Relaxed structures: Y3InO

In Y3InO, one In atom in 8 was replaced by Cd or Sn. All runs used one cell of 40 atoms, in which the atoms and the lattice relaxed.

Y3InO (Pm-3m), relaxed in r2SCAN (VASP):
{"group": "Pm-3m", "cell": {"a": 4.771}, "sites": [["In", "1a", 0, 0, 0], ["O", "1b", 0.5, 0.5, 0.5], ["Y", "3c", 0, 0.5, 0.5]]}

Y3InO (Pm-3m), relaxed in N12 (VASP):
{"group": "Pm-3m", "cell": {"a": 4.727}, "sites": [["In", "1a", 0, 0, 0], ["O", "1b", 0.5, 0.5, 0.5], ["Y", "3c", 0, 0.5, 0.5]]}

Cd substituting for In in Y3InO (Pm-3m), 1 in 8, relaxed in r2SCAN (VASP):
{"group": "Pm-3m", "cell": {"a": 9.543}, "sites": [["Cd", "1a", 0, 0, 0], ["In", "1b", 0.5, 0.5, 0.5], ["In", "3c", 0, 0.5, 0.5], ["In", "3d", 0, 0, 0.5], ["O", "8g", 0.2495, 0.2495, 0.2495], ["Y", "12i", 0, 0.2501, 0.2501], ["Y", "12j", 0.2502, 0.2502, 0.5]]}

Cd substituting for In in Y3InO (Pm-3m), 1 in 8, relaxed in PBEsol (VASP):
{"group": "Pm-3m", "cell": {"a": 9.437}, "sites": [["Cd", "1a", 0, 0, 0], ["In", "1b", 0.5, 0.5, 0.5], ["In", "3c", 0, 0.5, 0.5], ["In", "3d", 0, 0, 0.5], ["O", "8g", 0.2496, 0.2496, 0.2496], ["Y", "12i", 0, 0.25, 0.25], ["Y", "12j", 0.2501, 0.2501, 0.5]]}

Cd substituting for In in Y3InO (Pm-3m), 1 in 8, relaxed in N12 (VASP):
{"group": "Pm-3m", "cell": {"a": 9.454}, "sites": [["Cd", "1a", 0, 0, 0], ["In", "1b", 0.5, 0.5, 0.5], ["In", "3c", 0, 0.5, 0.5], ["In", "3d", 0, 0, 0.5], ["O", "8g", 0.2495, 0.2495, 0.2495], ["Y", "12i", 0, 0.2503, 0.2503], ["Y", "12j", 0.2502, 0.2502, 0.5]]}

Sn substituting for In in Y3InO (Pm-3m), 1 in 8, relaxed in r2SCAN (VASP):
{"group": "Pm-3m", "cell": {"a": 9.54}, "sites": [["In", "1b", 0.5, 0.5, 0.5], ["In", "3c", 0, 0.5, 0.5], ["In", "3d", 0, 0, 0.5], ["O", "8g", 0.2507, 0.2507, 0.2507], ["Sn", "1a", 0, 0, 0], ["Y", "12i", 0, 0.2491, 0.2491], ["Y", "12j", 0.2496, 0.2496, 0.5]]}

Sn substituting for In in Y3InO (Pm-3m), 1 in 8, relaxed in PBEsol (VASP):
{"group": "Pm-3m", "cell": {"a": 9.433}, "sites": [["In", "1b", 0.5, 0.5, 0.5], ["In", "3c", 0, 0.5, 0.5], ["In", "3d", 0, 0, 0.5], ["O", "8g", 0.2505, 0.2505, 0.2505], ["Sn", "1a", 0, 0, 0], ["Y", "12i", 0, 0.2493, 0.2493], ["Y", "12j", 0.2496, 0.2496, 0.5]]}

Sn substituting for In in Y3InO (Pm-3m), 1 in 8, relaxed in N12 (VASP):
{"group": "Pm-3m", "cell": {"a": 9.448}, "sites": [["In", "1b", 0.5, 0.5, 0.5], ["In", "3c", 0, 0.5, 0.5], ["In", "3d", 0, 0, 0.5], ["O", "8g", 0.2507, 0.2507, 0.2507], ["Sn", "1a", 0, 0, 0], ["Y", "12i", 0, 0.2489, 0.2489], ["Y", "12j", 0.2495, 0.2495, 0.5]]}
